Relaxed crystal structures

SiOCl2 (P-1), relaxed in r2SCAN+D4:
{"group": "P-1", "cell": {"a": 5.961, "b": 8.101, "c": 8.166, "alpha": 77.74, "beta": 81.5, "gamma": 72.69}, "sites": [["Si", "2i", 0.0232, 0.3235, 0.2513], ["Si", "2i", 0.1143, 0.6862, 0.1106], ["O", "2i", 0.0474, 0.6939, 0.9255], ["O", "2i", 0.1055, 0.5005, 0.2272], ["Cl", "2i", 0.1195, 0.1176, 0.7866], ["Cl", "2i", 0.2598, 0.664, 0.5774], ["Cl", "2i", 0.2907, 0.115, 0.3306], ["Cl", "2i", 0.4426, 0.7145, 0.097]]}

(H3O)Cl3 (Cm), relaxed in r2SCAN+D4:
{"group": "Cm", "cell": {"a": 6.118, "b": 5.217, "c": 7.895, "beta": 113.05}, "sites": [["O", "2a", 0, 0, 0], ["H", "2a", 0.1704, 0, 0.0863], ["H", "4b", 0.9663, 0.1617, 0.9224], ["Cl", "2a", 0.5178, 0, 0.2628], ["Cl", "2a", 0.4718, 0, 0.5127], ["Cl", "2a", 0.4044, 0, 0.8164]]}

NO2Cl (Cmc21), relaxed in r2SCAN+D4:
{"group": "Cmc2_1", "cell": {"a": 5.76, "b": 5.08, "c": 9.737}, "sites": [["N", "4a", 0, 0.8832, 0], ["O", "4a", 0, 0.1169, 1.0008], ["O", "4a", 0, 0.7273, 0.9091], ["Cl", "4a", 0, 0.731, 0.1762]]}

(H3O)Cl5 (Cm), relaxed in r2SCAN+D4:
{"group": "Cm", "cell": {"a": 7.35, "b": 12.384, "c": 3.873, "beta": 108.24}, "sites": [["O", "2a", 0, 0, 0], ["H", "2a", 0.1417, 0, 0.0011], ["H", "4b", 0.9332, 0.064, -0.1413], ["Cl", "2a", 0.3829, 0, -0.045], ["Cl", "4b", 0.3069, 0.1854, 0.6687], ["Cl", "4b", 0.2504, 0.3435, 0.4554]]}

(H3O)Cl5 (Cm), relaxed in PBE+D3:
{"group": "Cm", "cell": {"a": 7.07, "b": 11.797, "c": 4.562, "beta": 106.61}, "sites": [["O", "2a", 0, 0, 0], ["H", "2a", 0.1521, 0, 0.0674], ["H", "4b", 0.952, 0.069, 0.8626], ["Cl", "2a", 0.4346, 0, 1.1685], ["Cl", "4b", 0.3898, 0.1692, 0.8341], ["Cl", "4b", 0.3404, 0.3179, 0.5478]]}

(H3O)Cl5 (Pmn21), relaxed in r2SCAN+D4:
{"group": "Pmn2_1", "cell": {"a": 10.254, "b": 7.187, "c": 4.882}, "sites": [["O", "2a", 0, 1.0139, 0], ["H", "2a", 0, 0.1539, 0.9568], ["H", "4b", 0.0782, 0.9557, 0.9108], ["Cl", "2a", 0, 0.4022, 0.8302], ["Cl", "4b", 0.1669, 0.2969, 0.4882], ["Cl", "4b", 0.2955, 0.1913, 0.1812]]}

OH2Cl (Cm), relaxed in r2SCAN+D4:
{"group": "Cm", "cell": {"a": 11.501, "b": 4.325, "c": 5.596, "beta": 81.06}, "sites": [["O", "2a", 0, 0, 0], ["H", "2a", 0.0853, 0, 0.9777], ["H", "2a", -0.0228, 0, 0.1737], ["Cl", "2a", 0.1264, 0, 0.4805], ["Cl", "2a", 0.2545, 0, 0.1695], ["O", "2a", 0.3896, 0, 0.8254], ["H", "4b", 0.4343, 0.1787, 0.8685]]}

(H3O)Cl3·H2O (Cm), relaxed in r2SCAN:
{"group": "Cm", "cell": {"a": 6.073, "b": 4.99, "c": 9.563, "beta": 90.64}, "sites": [["O", "2a", 0, 0, 0], ["H", "2a", 0.1258, 0, 0.0672], ["H", "4b", 0.0061, 0.1699, 0.9402], ["Cl", "2a", 0.3911, 0, 0.2072], ["Cl", "2a", 0.2368, 0, 0.3997], ["O", "2a", 1.0593, 0, 0.6145], ["H", "4b", 1.1246, 0.1538, 0.661], ["Cl", "2a", 0.5065, 0, 0.8423]]}

(H3O)Cl3·H2O (Pc), relaxed in r2SCAN:
{"group": "Pc", "cell": {"a": 9.375, "b": 5.08, "c": 6.321, "beta": 93.95}, "sites": [["O", "2a", 0, 0.2592, 0], ["H", "2a", 0.0681, 0.2563, 0.1278], ["H", "2a", 0.9407, 0.4284, 0.9998], ["H", "2a", 0.9384, 0.0939, 0.9989], ["Cl", "2a", 0.2091, 0.2415, 0.3926], ["Cl", "2a", 0.4045, 0.2657, 0.2545], ["O", "2a", 0.619, 0.2931, 0.0985], ["H", "2a", 0.6865, 0.2448, 0.2167], ["H", "2a", 0.6328, 0.481, 0.0831], ["Cl", "2a", 0.8465, 0.2419, 0.4965]]}

(H3O)Cl3·H2O (Pc), relaxed in r2SCAN+D4:
{"group": "Pc", "cell": {"a": 9.36, "b": 5.027, "c": 6.07, "beta": 93.41}, "sites": [["O", "2a", 0, 0.2597, 0], ["H", "2a", 0.0681, 0.2569, 0.1321], ["H", "2a", 0.9399, 0.4299, 1.0016], ["H", "2a", 0.9381, 0.0929, 1.0003], ["Cl", "2a", 0.2087, 0.2415, 0.4062], ["Cl", "2a", 0.4033, 0.2606, 0.2568], ["O", "2a", 0.6156, 0.2834, 0.0871], ["H", "2a", 0.683, 0.2278, 0.2072], ["H", "2a", 0.6315, 0.4734, 0.0761], ["Cl", "2a", 0.8426, 0.2415, 0.5002]]}
